Relaxed structures from a DFT study of H at the (11-22)[1-100] symmetric tilt grain boundary in hcp Ru

They can include metastable forms and reference structures, such as a clean host or a free molecule. Learned potentials proposed many of the starting structures, and made any amorphous part.

A periodic cell (HRu176), relaxed in r2SCAN with the first 24 atoms held:
177
Lattice="9.3673 5.0477 0 0 10.0955 0 0 0 25.3809" pbc="T T T"
Ru 0.763 2.331 0
Ru 1.579 4.855 0
Ru 6.263 4.855 0
Ru 0.763 7.378 0
Ru 5.446 7.378 0
Ru 1.579 9.902 0
Ru 6.263 9.902 0
Ru 5.446 12.426 0
Ru 3.11 3.063 1.249
Ru 3.916 5.587 1.249
Ru 8.599 5.587 1.249
Ru 3.11 8.111 1.249
Ru 7.793 8.111 1.249
Ru 3.916 10.635 1.249
Ru 8.599 10.635 1.249
Ru 7.793 13.159 1.249
Ru 3.11 3.063 24.132
Ru 3.916 5.587 24.132
Ru 8.599 5.587 24.132
Ru 3.11 8.111 24.132
Ru 7.793 8.111 24.132
Ru 3.916 10.635 24.132
Ru 8.599 10.635 24.132
Ru 7.793 13.159 24.132
Ru 1.579 1.248 2.322
Ru 0.762 3.772 2.324
Ru 5.447 3.772 2.324
Ru 1.579 6.298 2.321
Ru 6.263 6.297 2.322
Ru 0.762 8.819 2.324
Ru 5.446 8.819 2.325
Ru 6.263 11.344 2.321
Ru 3.118 4.496 3.503
Ru 7.802 4.496 3.505
Ru 3.906 7.019 3.503
Ru 8.59 7.019 3.503
Ru 3.118 9.543 3.502
Ru 7.802 9.544 3.505
Ru 3.906 12.066 3.503
Ru 8.591 12.067 3.502
Ru 1.56 2.692 4.62
Ru 0.781 5.217 4.622
Ru 5.466 5.218 4.622
Ru 1.561 7.738 4.62
Ru 6.244 7.74 4.622
Ru 0.782 10.265 4.622
Ru 5.466 10.265 4.622
Ru 6.246 12.787 4.622
Ru 3.908 3.434 5.773
Ru 3.122 5.955 5.782
Ru 7.804 5.955 5.784
Ru 3.903 8.479 5.781
Ru 8.588 8.478 5.78
Ru 3.123 11.004 5.783
Ru 7.808 11.002 5.782
Ru 8.588 13.525 5.781
Ru 0.774 1.616 6.898
Ru 1.56 4.142 6.899
Ru 6.245 4.141 6.904
Ru 0.779 6.666 6.906
Ru 5.462 6.665 6.906
Ru 1.562 9.187 6.905
Ru 6.247 9.189 6.905
Ru 5.463 11.713 6.906
Ru 3.142 2.359 8.026
Ru 3.907 4.882 8.065
Ru 8.586 4.877 8.065
Ru 3.124 7.403 8.068
Ru 7.807 7.404 8.067
Ru 3.907 9.917 8.061
Ru 8.584 9.93 8.062
Ru 7.806 12.451 8.066
Ru 0.749 3.092 9.18
Ru 5.472 3.078 9.186
Ru 1.564 5.604 9.185
Ru 6.25 5.598 9.184
Ru 0.775 8.117 9.187
Ru 5.462 8.123 9.187
Ru 1.55 10.614 9.172
Ru 6.25 10.646 9.187
H 2.368 2.172 9.759
Ru 3.117 3.834 10.39
Ru 3.925 6.327 10.367
Ru 8.596 6.32 10.369
Ru 3.109 8.839 10.37
Ru 7.791 8.846 10.369
Ru 3.956 11.352 10.381
Ru 8.605 11.371 10.368
Ru 7.788 13.893 10.372
Ru 0.762 4.517 11.45
Ru 5.454 4.509 11.445
Ru 1.574 7.032 11.445
Ru 6.259 7.028 11.444
Ru 0.763 9.553 11.447
Ru 6.26 12.076 11.444
Ru 1.548 1.973 11.486
Ru 5.457 9.551 11.452
Ru 3.93 2.714 12.707
Ru 3.109 5.238 12.696
Ru 7.794 5.24 12.695
Ru 3.924 7.762 12.698
Ru 8.605 7.763 12.697
Ru 3.11 10.287 12.702
Ru 7.79 10.287 12.696
Ru 8.61 12.81 12.699
Ru 0.772 4.508 13.946
Ru 5.457 4.509 13.945
Ru 1.58 7.031 13.944
Ru 6.262 7.032 13.944
Ru 0.773 9.556 13.945
Ru 5.454 9.556 13.947
Ru 6.264 12.079 13.945
Ru 1.582 1.984 13.958
Ru 3.108 3.8 15.022
Ru 3.927 6.324 15.023
Ru 8.609 6.322 15.022
Ru 3.108 8.844 15.021
Ru 7.792 8.843 15.019
Ru 3.926 11.371 15.024
Ru 8.609 11.37 15.02
Ru 7.792 13.892 15.019
Ru 0.779 3.076 16.204
Ru 5.464 3.076 16.201
Ru 1.568 5.598 16.202
Ru 6.253 5.599 16.201
Ru 0.779 8.122 16.2
Ru 5.464 8.123 16.201
Ru 1.568 10.644 16.205
Ru 6.253 10.646 16.202
Ru 3.125 2.356 17.318
Ru 3.907 4.879 17.319
Ru 8.59 4.879 17.319
Ru 3.125 7.403 17.318
Ru 7.809 7.404 17.317
Ru 3.906 9.927 17.319
Ru 8.589 9.929 17.32
Ru 7.809 12.452 17.317
Ru 0.781 1.618 18.479
Ru 1.565 4.141 18.48
Ru 6.248 4.142 18.479
Ru 0.781 6.666 18.479
Ru 5.465 6.666 18.479
Ru 1.565 9.188 18.48
Ru 6.248 9.19 18.479
Ru 5.465 11.713 18.478
Ru 3.907 3.429 19.601
Ru 3.124 5.954 19.599
Ru 7.808 5.954 19.6
Ru 3.907 8.477 19.601
Ru 8.591 8.477 19.6
Ru 3.124 11.001 19.6
Ru 7.808 11.001 19.6
Ru 8.591 13.525 19.6
Ru 1.563 2.691 20.762
Ru 0.782 5.216 20.761
Ru 5.466 5.216 20.76
Ru 1.564 7.739 20.762
Ru 6.247 7.739 20.762
Ru 0.782 10.263 20.761
Ru 5.466 10.264 20.76
Ru 6.247 12.787 20.761
Ru 3.12 4.497 21.877
Ru 7.804 4.497 21.877
Ru 3.909 7.02 21.878
Ru 8.592 7.02 21.878
Ru 3.12 9.545 21.877
Ru 7.804 9.545 21.877
Ru 3.909 12.068 21.878
Ru 8.592 12.068 21.878
Ru 1.581 1.25 23.058
Ru 0.763 3.773 23.057
Ru 5.446 3.773 23.057
Ru 1.58 6.298 23.059
Ru 6.264 6.298 23.058
Ru 0.763 8.821 23.058
Ru 5.446 8.82 23.057
Ru 6.264 11.346 23.058

A periodic cell (HRu175), relaxed in r2SCAN with the first 24 atoms held:
176
Lattice="9.3673 5.0477 0 0 10.0955 0 0 0 25.3809" pbc="T T T"
Ru 0.763 2.331 0
Ru 1.579 4.855 0
Ru 6.263 4.855 0
Ru 0.763 7.378 0
Ru 5.446 7.378 0
Ru 1.579 9.902 0
Ru 6.263 9.902 0
Ru 5.446 12.426 0
Ru 3.11 3.063 1.249
Ru 3.916 5.587 1.249
Ru 8.599 5.587 1.249
Ru 3.11 8.111 1.249
Ru 7.793 8.111 1.249
Ru 3.916 10.635 1.249
Ru 8.599 10.635 1.249
Ru 7.793 13.159 1.249
Ru 3.11 3.063 24.132
Ru 3.916 5.587 24.132
Ru 8.599 5.587 24.132
Ru 3.11 8.111 24.132
Ru 7.793 8.111 24.132
Ru 3.916 10.635 24.132
Ru 8.599 10.635 24.132
Ru 7.793 13.159 24.132
Ru 1.579 1.25 2.325
Ru 0.763 3.774 2.327
Ru 5.448 3.773 2.328
Ru 1.581 6.296 2.326
Ru 6.264 6.297 2.326
Ru 0.763 8.82 2.328
Ru 5.446 8.819 2.327
Ru 6.263 11.344 2.324
Ru 3.12 4.497 3.51
Ru 7.804 4.496 3.508
Ru 3.906 7.021 3.51
Ru 8.593 7.02 3.506
Ru 3.119 9.543 3.51
Ru 7.804 9.544 3.51
Ru 3.908 12.068 3.507
Ru 8.591 12.067 3.51
Ru 1.564 2.689 4.629
Ru 0.784 5.219 4.629
Ru 5.465 5.218 4.628
Ru 1.563 7.743 4.627
Ru 6.244 7.74 4.628
Ru 0.787 10.266 4.633
Ru 5.467 10.265 4.628
Ru 6.249 12.788 4.629
Ru 3.907 3.429 5.791
Ru 3.123 5.946 5.799
Ru 7.806 5.954 5.786
Ru 3.906 8.476 5.783
Ru 8.591 8.478 5.79
Ru 3.125 11.007 5.786
Ru 7.808 11.002 5.791
Ru 8.592 13.527 5.786
Ru 0.776 1.622 6.906
Ru 1.559 4.139 6.921
Ru 6.251 4.139 6.91
Ru 0.784 6.669 6.919
Ru 5.471 6.666 6.917
Ru 1.564 9.197 6.937
Ru 6.252 9.189 6.914
Ru 5.467 11.716 6.912
Ru 3.124 2.349 8.078
Ru 3.903 4.873 8.079
Ru 8.59 4.877 8.068
Ru 3.13 7.406 8.069
Ru 7.813 7.402 8.063
Ru 3.908 9.928 8.066
Ru 8.597 9.917 8.072
Ru 7.809 12.437 8.078
Ru 0.805 3.072 9.238
Ru 5.474 3.085 9.194
Ru 1.569 5.599 9.196
Ru 6.283 5.603 9.202
Ru 0.778 8.136 9.2
Ru 5.464 8.123 9.192
Ru 6.231 10.649 9.209
Ru 1.577 10.66 9.184
Ru 3.921 11.37 10.344
Ru 3.084 3.809 10.362
Ru 3.919 6.314 10.36
Ru 8.603 6.311 10.356
Ru 3.108 8.841 10.371
Ru 7.804 8.834 10.374
Ru 8.624 11.353 10.383
Ru 7.801 13.885 10.363
Ru 0.777 4.487 11.422
Ru 5.46 4.515 11.448
Ru 1.572 7.042 11.44
Ru 6.261 7.039 11.444
Ru 5.453 9.553 11.447
Ru 6.263 12.084 11.441
Ru 0.81 9.606 11.47
H 2.413 1.865 12.181
Ru 3.938 2.724 12.682
Ru 3.104 5.238 12.674
Ru 7.79 5.242 12.682
Ru 3.924 7.755 12.696
Ru 8.606 7.754 12.701
Ru 3.109 10.266 12.678
Ru 7.781 10.293 12.698
Ru 8.604 12.819 12.684
Ru 1.527 1.977 13.846
Ru 0.761 4.512 13.925
Ru 5.457 4.506 13.937
Ru 1.575 7.032 13.938
Ru 6.262 7.034 13.936
Ru 0.762 9.543 13.937
Ru 5.449 9.552 13.935
Ru 6.262 12.085 13.941
Ru 3.092 3.781 14.991
Ru 3.92 6.312 15.01
Ru 8.6 6.323 15.006
Ru 3.109 8.834 15.017
Ru 7.784 8.853 15.012
Ru 3.92 11.367 15.007
Ru 8.602 11.371 15.01
Ru 7.786 13.893 15.017
Ru 0.782 3.071 16.159
Ru 5.454 3.074 16.191
Ru 1.564 5.597 16.189
Ru 6.245 5.596 16.195
Ru 0.777 8.123 16.195
Ru 5.455 8.12 16.192
Ru 6.242 10.647 16.191
Ru 1.569 10.658 16.162
Ru 3.119 2.356 17.302
Ru 3.899 4.877 17.305
Ru 8.584 4.879 17.311
Ru 3.12 7.404 17.305
Ru 7.806 7.399 17.309
Ru 3.9 9.93 17.31
Ru 8.592 9.913 17.299
Ru 7.804 12.45 17.31
Ru 0.78 1.617 18.459
Ru 1.559 4.14 18.466
Ru 6.245 4.141 18.471
Ru 0.779 6.666 18.468
Ru 5.462 6.664 18.47
Ru 1.562 9.195 18.466
Ru 6.245 9.187 18.469
Ru 5.462 11.713 18.47
Ru 3.904 3.429 19.591
Ru 3.12 5.952 19.593
Ru 7.805 5.953 19.592
Ru 3.904 8.476 19.591
Ru 8.588 8.475 19.592
Ru 3.12 11.002 19.592
Ru 7.805 10.999 19.59
Ru 8.588 13.524 19.591
Ru 1.561 2.692 20.753
Ru 0.78 5.215 20.751
Ru 5.464 5.214 20.754
Ru 1.561 7.739 20.755
Ru 6.244 7.739 20.755
Ru 0.78 10.263 20.751
Ru 5.464 10.263 20.754
Ru 6.245 12.786 20.756
Ru 3.119 4.496 21.871
Ru 7.803 4.496 21.872
Ru 3.907 7.019 21.873
Ru 8.592 7.019 21.873
Ru 3.119 9.545 21.872
Ru 7.802 9.545 21.872
Ru 3.907 12.068 21.873
Ru 8.591 12.066 21.873
Ru 1.579 1.251 23.055
Ru 0.762 3.772 23.055
Ru 5.445 3.773 23.054
Ru 1.579 6.299 23.054
Ru 6.263 6.298 23.055
Ru 0.762 8.821 23.053
Ru 5.445 8.82 23.053
Ru 6.263 11.346 23.055

A slab (HRu176), relaxed in r2SCAN with the first 24 atoms held:
177
Lattice="9.3673 5.0477 0 0 10.0955 0 0 0 36.82" pbc="T T F"
Ru 3.11 3.058 16.586
Ru 3.917 5.582 16.586
Ru 8.601 5.582 16.586
Ru 3.11 8.106 16.586
Ru 7.793 8.106 16.586
Ru 3.917 10.629 16.586
Ru 8.601 10.63 16.586
Ru 7.793 13.153 16.586
Ru 0.765 2.327 17.836
Ru 1.579 4.851 17.836
Ru 6.262 4.851 17.836
Ru 0.765 7.375 17.836
Ru 5.448 7.375 17.836
Ru 1.579 9.899 17.836
Ru 6.262 9.899 17.836
Ru 5.448 12.423 17.836
Ru 3.112 3.066 19.086
Ru 3.915 5.59 19.086
Ru 8.599 5.59 19.086
Ru 3.112 8.114 19.086
Ru 7.795 8.114 19.086
Ru 3.915 10.637 19.086
Ru 8.599 10.637 19.086
Ru 7.795 13.161 19.086
Ru 1.539 1.993 6.497
Ru 0.804 4.513 6.497
Ru 5.488 4.513 6.497
Ru 1.539 7.041 6.497
Ru 6.223 7.041 6.497
Ru 0.804 9.561 6.497
Ru 5.488 9.561 6.497
Ru 6.223 12.089 6.497
Ru 3.141 3.807 7.472
Ru 3.887 6.331 7.471
Ru 8.57 6.331 7.471
Ru 3.142 8.855 7.472
Ru 7.825 8.855 7.472
Ru 3.887 11.379 7.471
Ru 8.57 11.379 7.471
Ru 7.825 13.903 7.472
Ru 0.764 3.061 8.645
Ru 5.447 3.061 8.645
Ru 1.58 5.585 8.643
Ru 6.264 5.585 8.643
Ru 0.764 8.108 8.645
Ru 5.447 8.108 8.645
Ru 1.58 10.633 8.643
Ru 6.264 10.633 8.643
Ru 3.132 2.359 9.762
Ru 3.895 4.883 9.761
Ru 8.579 4.883 9.761
Ru 3.132 7.407 9.762
Ru 7.815 7.407 9.762
Ru 3.895 9.93 9.761
Ru 8.579 9.93 9.761
Ru 7.815 12.454 9.762
Ru 0.779 1.607 10.931
Ru 1.565 4.131 10.931
Ru 6.249 4.131 10.931
Ru 0.779 6.655 10.931
Ru 5.463 6.655 10.931
Ru 1.565 9.179 10.931
Ru 6.249 9.179 10.931
Ru 5.463 11.703 10.931
Ru 3.905 3.428 12.053
Ru 3.122 5.951 12.051
Ru 7.806 5.951 12.052
Ru 3.905 8.475 12.053
Ru 8.589 8.475 12.053
Ru 3.122 10.999 12.052
Ru 7.806 10.999 12.052
Ru 8.589 13.523 12.053
Ru 1.561 2.684 13.21
Ru 0.783 5.208 13.21
Ru 5.466 5.208 13.21
Ru 1.561 7.731 13.21
Ru 6.245 7.731 13.21
Ru 0.783 10.256 13.21
Ru 5.466 10.256 13.21
Ru 6.245 12.779 13.21
Ru 3.119 4.49 14.332
Ru 7.803 4.49 14.332
Ru 3.91 7.013 14.333
Ru 8.593 7.013 14.333
Ru 3.119 9.537 14.332
Ru 7.803 9.538 14.331
Ru 3.91 12.06 14.333
Ru 8.593 12.06 14.333
Ru 1.579 1.245 15.513
Ru 0.765 3.768 15.511
Ru 5.448 3.768 15.511
Ru 1.58 6.293 15.513
Ru 6.263 6.293 15.513
Ru 0.765 8.816 15.511
Ru 5.448 8.816 15.511
Ru 6.263 11.341 15.513
Ru 1.581 1.254 20.162
Ru 0.762 3.777 20.163
Ru 5.446 3.777 20.164
Ru 1.581 6.302 20.162
Ru 6.264 6.301 20.163
Ru 0.762 8.825 20.164
Ru 5.446 8.825 20.163
Ru 6.264 11.349 20.162
Ru 3.121 4.497 21.344
Ru 7.805 4.497 21.344
Ru 3.908 7.021 21.341
Ru 8.591 7.021 21.343
Ru 3.121 9.546 21.344
Ru 7.804 9.545 21.344
Ru 3.907 12.069 21.343
Ru 8.591 12.068 21.342
Ru 1.563 2.693 22.461
Ru 0.782 5.218 22.462
Ru 5.466 5.217 22.462
Ru 1.563 7.74 22.461
Ru 6.247 7.74 22.461
Ru 0.782 10.265 22.462
Ru 5.466 10.265 22.461
Ru 6.247 12.788 22.461
Ru 3.906 3.428 23.618
Ru 3.122 5.951 23.619
Ru 7.805 5.951 23.62
Ru 3.906 8.475 23.619
Ru 8.59 8.475 23.619
Ru 3.12 10.999 23.619
Ru 7.806 10.998 23.62
Ru 8.589 13.522 23.619
Ru 0.784 1.632 24.755
Ru 1.559 4.154 24.753
Ru 6.243 4.154 24.755
Ru 0.784 6.679 24.755
Ru 5.467 6.677 24.755
Ru 1.559 9.202 24.753
Ru 6.244 9.201 24.752
Ru 5.467 11.728 24.752
Ru 3.118 2.348 25.892
Ru 3.904 4.868 25.894
Ru 8.59 4.867 25.891
Ru 3.119 7.39 25.891
Ru 7.806 7.392 25.891
Ru 3.908 9.917 25.882
Ru 8.591 9.916 25.89
Ru 7.802 12.44 25.89
Ru 5.474 8.138 27.049
Ru 6.238 10.662 27.05
Ru 0.792 3.092 27.053
Ru 5.471 3.091 27.054
Ru 1.558 5.611 27.053
Ru 6.24 5.615 27.056
Ru 0.789 8.139 27.051
Ru 1.555 10.666 27.055
Ru 3.116 3.792 28.2
Ru 3.925 6.327 28.158
Ru 8.609 6.318 28.173
Ru 3.101 8.839 28.165
Ru 7.786 8.841 28.17
Ru 3.924 11.353 28.153
Ru 8.604 11.368 28.173
Ru 7.785 13.887 28.175
Ru 1.543 2.016 29.349
Ru 0.79 4.544 29.34
Ru 5.487 4.537 29.337
Ru 1.538 7.054 29.343
Ru 6.225 7.058 29.339
Ru 0.801 9.585 29.343
Ru 5.485 9.587 29.341
Ru 6.22 12.104 29.341
Ru 3.118 5.271 30.343
Ru 7.835 5.253 30.32
Ru 3.88 7.787 30.312
Ru 8.563 7.779 30.32
Ru 3.155 10.306 30.306
Ru 7.827 10.296 30.32
Ru 8.562 12.826 30.323
Ru 3.886 2.718 30.356
H 3.569 4.028 31.543

A slab (HRu176, net moment 0.2 μB), relaxed in r2SCAN with the first 24 atoms held:
177
Lattice="9.3673 5.0477 0 0 10.0955 0 0 0 36.82" pbc="T T F"
Ru 3.11 3.058 16.586
Ru 3.917 5.582 16.586
Ru 8.601 5.582 16.586
Ru 3.11 8.106 16.586
Ru 7.793 8.106 16.586
Ru 3.917 10.629 16.586
Ru 8.601 10.63 16.586
Ru 7.793 13.153 16.586
Ru 0.765 2.327 17.836
Ru 1.579 4.851 17.836
Ru 6.262 4.851 17.836
Ru 0.765 7.375 17.836
Ru 5.448 7.375 17.836
Ru 1.579 9.899 17.836
Ru 6.262 9.899 17.836
Ru 5.448 12.423 17.836
Ru 3.112 3.066 19.086
Ru 3.915 5.59 19.086
Ru 8.599 5.59 19.086
Ru 3.112 8.114 19.086
Ru 7.795 8.114 19.086
Ru 3.915 10.637 19.086
Ru 8.599 10.637 19.086
Ru 7.795 13.161 19.086
Ru 1.539 1.993 6.497
Ru 0.804 4.513 6.497
Ru 5.488 4.513 6.497
Ru 1.539 7.041 6.497
Ru 6.223 7.041 6.497
Ru 0.804 9.561 6.497
Ru 5.488 9.561 6.497
Ru 6.223 12.089 6.497
Ru 3.141 3.807 7.472
Ru 3.887 6.331 7.471
Ru 8.57 6.331 7.471
Ru 3.141 8.855 7.472
Ru 7.825 8.855 7.472
Ru 3.887 11.379 7.471
Ru 8.57 11.379 7.471
Ru 7.825 13.903 7.472
Ru 0.764 3.061 8.645
Ru 5.447 3.061 8.645
Ru 1.58 5.585 8.643
Ru 6.264 5.585 8.643
Ru 0.764 8.108 8.645
Ru 5.447 8.108 8.645
Ru 1.58 10.633 8.643
Ru 6.264 10.633 8.643
Ru 3.132 2.359 9.762
Ru 3.895 4.883 9.761
Ru 8.579 4.883 9.761
Ru 3.132 7.407 9.762
Ru 7.815 7.407 9.762
Ru 3.895 9.93 9.761
Ru 8.579 9.93 9.761
Ru 7.815 12.454 9.762
Ru 0.779 1.607 10.931
Ru 1.565 4.131 10.931
Ru 6.249 4.131 10.931
Ru 0.779 6.655 10.931
Ru 5.463 6.655 10.931
Ru 1.565 9.179 10.931
Ru 6.249 9.179 10.931
Ru 5.463 11.703 10.931
Ru 3.905 3.428 12.053
Ru 3.122 5.952 12.052
Ru 7.806 5.952 12.052
Ru 3.905 8.475 12.053
Ru 8.589 8.475 12.053
Ru 3.122 10.999 12.052
Ru 7.806 10.999 12.052
Ru 8.589 13.523 12.053
Ru 1.561 2.684 13.21
Ru 0.783 5.208 13.21
Ru 5.466 5.208 13.21
Ru 1.561 7.732 13.21
Ru 6.245 7.732 13.21
Ru 0.783 10.256 13.21
Ru 5.466 10.256 13.21
Ru 6.245 12.779 13.21
Ru 3.119 4.49 14.332
Ru 7.803 4.49 14.332
Ru 3.91 7.013 14.333
Ru 8.593 7.013 14.333
Ru 3.119 9.537 14.332
Ru 7.803 9.538 14.332
Ru 3.91 12.06 14.333
Ru 8.593 12.06 14.333
Ru 1.58 1.245 15.513
Ru 0.765 3.768 15.511
Ru 5.448 3.768 15.511
Ru 1.58 6.293 15.513
Ru 6.263 6.293 15.513
Ru 0.765 8.816 15.511
Ru 5.448 8.816 15.511
Ru 6.263 11.341 15.513
Ru 1.58 1.254 20.162
Ru 0.763 3.777 20.164
Ru 5.446 3.777 20.164
Ru 1.581 6.302 20.163
Ru 6.264 6.302 20.162
Ru 0.762 8.824 20.163
Ru 5.446 8.825 20.164
Ru 6.264 11.349 20.162
Ru 3.121 4.497 21.344
Ru 7.805 4.498 21.344
Ru 3.908 7.021 21.342
Ru 8.592 7.021 21.343
Ru 3.121 9.546 21.344
Ru 7.805 9.546 21.344
Ru 3.908 12.068 21.343
Ru 8.592 12.069 21.343
Ru 1.563 2.693 22.462
Ru 0.782 5.217 22.463
Ru 5.466 5.216 22.462
Ru 1.563 7.741 22.46
Ru 6.247 7.741 22.46
Ru 0.782 10.265 22.463
Ru 5.466 10.266 22.461
Ru 6.247 12.788 22.46
Ru 3.907 3.426 23.619
Ru 3.122 5.951 23.619
Ru 7.806 5.952 23.62
Ru 3.907 8.476 23.619
Ru 8.59 8.476 23.619
Ru 3.122 11 23.619
Ru 7.806 10.998 23.621
Ru 8.59 13.522 23.619
Ru 0.783 1.631 24.754
Ru 1.56 4.155 24.753
Ru 6.244 4.154 24.754
Ru 0.784 6.679 24.754
Ru 5.468 6.678 24.753
Ru 1.56 9.203 24.752
Ru 6.243 9.202 24.753
Ru 5.468 11.726 24.755
Ru 3.12 2.348 25.893
Ru 3.907 4.867 25.892
Ru 8.593 4.868 25.889
Ru 3.12 7.391 25.888
Ru 7.806 7.394 25.891
Ru 3.907 9.917 25.888
Ru 8.592 9.915 25.893
Ru 7.805 12.44 25.892
Ru 6.241 5.616 27.048
Ru 5.471 8.137 27.047
Ru 0.793 3.095 27.052
Ru 5.472 3.093 27.052
Ru 1.556 5.618 27.051
Ru 0.788 8.135 27.055
Ru 1.552 10.666 27.057
Ru 6.24 10.664 27.052
Ru 3.111 3.796 28.181
Ru 3.924 6.327 28.154
Ru 8.608 6.319 28.174
Ru 3.105 8.839 28.168
Ru 7.793 8.845 28.175
Ru 3.92 11.362 28.17
Ru 8.609 11.358 28.179
Ru 7.79 13.884 28.168
Ru 1.544 1.989 29.331
Ru 5.484 4.552 29.342
Ru 1.549 7.068 29.342
Ru 6.235 7.071 29.342
Ru 0.793 9.578 29.34
Ru 5.483 9.587 29.343
Ru 6.218 12.12 29.346
Ru 0.781 4.523 29.369
Ru 3.901 2.708 30.324
Ru 7.823 5.243 30.32
Ru 3.185 5.279 30.343
Ru 3.897 7.771 30.312
Ru 8.538 7.759 30.331
Ru 3.148 10.293 30.321
Ru 7.801 10.3 30.329
Ru 8.554 12.828 30.321
H 1.678 4.43 30.885

A slab (HRu176, net moment 0.2 μB), relaxed in r2SCAN with the first 24 atoms held:
177
Lattice="9.3673 5.0477 0 0 10.0955 0 0 0 36.82" pbc="T T F"
Ru 3.11 3.058 16.586
Ru 3.917 5.582 16.586
Ru 8.601 5.582 16.586
Ru 3.11 8.106 16.586
Ru 7.793 8.106 16.586
Ru 3.917 10.629 16.586
Ru 8.601 10.63 16.586
Ru 7.793 13.153 16.586
Ru 0.765 2.327 17.836
Ru 1.579 4.851 17.836
Ru 6.262 4.851 17.836
Ru 0.765 7.375 17.836
Ru 5.448 7.375 17.836
Ru 1.579 9.899 17.836
Ru 6.262 9.899 17.836
Ru 5.448 12.423 17.836
Ru 3.112 3.066 19.086
Ru 3.915 5.59 19.086
Ru 8.599 5.59 19.086
Ru 3.112 8.114 19.086
Ru 7.795 8.114 19.086
Ru 3.915 10.637 19.086
Ru 8.599 10.637 19.086
Ru 7.795 13.161 19.086
H 3.306 2.487 6.158
Ru 1.495 1.988 6.489
Ru 0.769 4.523 6.495
Ru 5.508 4.528 6.495
Ru 1.538 7.04 6.497
Ru 6.231 7.038 6.502
Ru 0.785 9.547 6.496
Ru 5.506 9.545 6.492
Ru 6.254 12.081 6.492
Ru 3.141 3.828 7.449
Ru 3.892 6.333 7.471
Ru 8.563 6.334 7.472
Ru 3.142 8.847 7.474
Ru 7.823 8.862 7.476
Ru 3.907 11.36 7.458
Ru 8.568 11.384 7.472
Ru 7.832 13.912 7.477
Ru 0.765 3.061 8.643
Ru 5.452 3.056 8.643
Ru 1.577 5.581 8.642
Ru 0.767 8.107 8.647
Ru 5.445 8.109 8.648
Ru 1.579 10.634 8.633
Ru 6.259 10.631 8.644
Ru 6.257 5.581 8.655
Ru 3.135 2.364 9.755
Ru 3.9 4.882 9.763
Ru 8.58 4.883 9.764
Ru 3.132 7.406 9.762
Ru 7.814 7.405 9.766
Ru 3.891 9.932 9.758
Ru 8.584 9.928 9.765
Ru 7.813 12.456 9.764
Ru 0.781 1.608 10.928
Ru 1.566 4.128 10.928
Ru 6.247 4.131 10.931
Ru 0.78 6.655 10.931
Ru 5.462 6.656 10.934
Ru 1.566 9.18 10.931
Ru 6.248 9.18 10.932
Ru 5.461 11.703 10.928
Ru 3.121 11 12.049
Ru 3.905 3.428 12.052
Ru 3.122 5.953 12.052
Ru 7.806 5.951 12.052
Ru 3.905 8.477 12.055
Ru 8.589 8.475 12.053
Ru 7.806 10.998 12.052
Ru 8.59 13.522 12.053
Ru 1.561 2.684 13.209
Ru 0.783 5.208 13.209
Ru 5.466 5.208 13.21
Ru 1.561 7.732 13.21
Ru 6.246 7.732 13.211
Ru 0.783 10.256 13.209
Ru 5.467 10.256 13.21
Ru 6.245 12.778 13.21
Ru 3.119 4.49 14.331
Ru 7.803 4.489 14.332
Ru 3.91 7.013 14.332
Ru 8.593 7.012 14.333
Ru 3.119 9.538 14.331
Ru 7.803 9.538 14.332
Ru 3.91 12.06 14.332
Ru 8.593 12.06 14.333
Ru 1.579 1.245 15.513
Ru 0.765 3.768 15.511
Ru 5.448 3.768 15.511
Ru 1.58 6.293 15.513
Ru 6.263 6.293 15.513
Ru 0.764 8.816 15.511
Ru 5.449 8.816 15.511
Ru 6.263 11.341 15.513
Ru 1.581 1.254 20.163
Ru 0.763 3.777 20.164
Ru 5.446 3.777 20.164
Ru 1.581 6.302 20.163
Ru 6.264 6.302 20.163
Ru 0.762 8.825 20.164
Ru 5.446 8.825 20.164
Ru 6.264 11.349 20.162
Ru 3.121 4.498 21.344
Ru 7.805 4.498 21.344
Ru 3.908 7.021 21.343
Ru 8.592 7.021 21.343
Ru 3.121 9.545 21.344
Ru 7.805 9.545 21.344
Ru 3.908 12.069 21.343
Ru 8.592 12.069 21.343
Ru 1.563 2.693 22.461
Ru 0.782 5.217 22.462
Ru 5.466 5.217 22.462
Ru 1.563 7.74 22.461
Ru 6.247 7.74 22.461
Ru 0.782 10.265 22.462
Ru 5.466 10.265 22.462
Ru 6.247 12.788 22.461
Ru 3.906 3.427 23.619
Ru 3.122 5.951 23.62
Ru 7.806 5.951 23.62
Ru 3.906 8.475 23.619
Ru 8.59 8.475 23.619
Ru 3.122 10.999 23.62
Ru 7.806 10.999 23.62
Ru 8.59 13.523 23.619
Ru 0.784 1.631 24.755
Ru 1.56 4.155 24.753
Ru 6.243 4.155 24.753
Ru 0.784 6.679 24.755
Ru 5.467 6.679 24.755
Ru 1.56 9.203 24.753
Ru 6.243 9.203 24.753
Ru 5.467 11.727 24.755
Ru 3.12 2.345 25.89
Ru 3.908 4.868 25.89
Ru 8.592 4.868 25.89
Ru 3.12 7.393 25.89
Ru 7.804 7.393 25.89
Ru 3.908 9.916 25.89
Ru 8.592 9.916 25.89
Ru 7.804 12.44 25.89
Ru 0.791 3.091 27.051
Ru 5.474 3.091 27.051
Ru 1.554 5.615 27.053
Ru 6.238 5.615 27.053
Ru 0.791 8.139 27.051
Ru 5.474 8.139 27.051
Ru 1.554 10.663 27.053
Ru 6.238 10.663 27.053
Ru 3.105 3.794 28.172
Ru 3.923 6.319 28.173
Ru 8.607 6.319 28.173
Ru 3.105 8.842 28.172
Ru 7.789 8.842 28.172
Ru 3.923 11.367 28.173
Ru 8.607 11.367 28.173
Ru 7.789 13.89 28.172
Ru 1.546 2.014 29.344
Ru 0.8 4.538 29.343
Ru 5.484 4.538 29.343
Ru 1.546 7.061 29.344
Ru 6.229 7.061 29.344
Ru 0.8 9.586 29.343
Ru 5.484 9.586 29.343
Ru 6.229 12.109 29.344
Ru 3.881 2.729 30.32
Ru 3.148 5.249 30.32
Ru 7.832 5.249 30.32
Ru 3.881 7.777 30.32
Ru 8.564 7.777 30.32
Ru 3.148 10.297 30.32
Ru 7.832 10.297 30.32
Ru 8.564 12.825 30.32
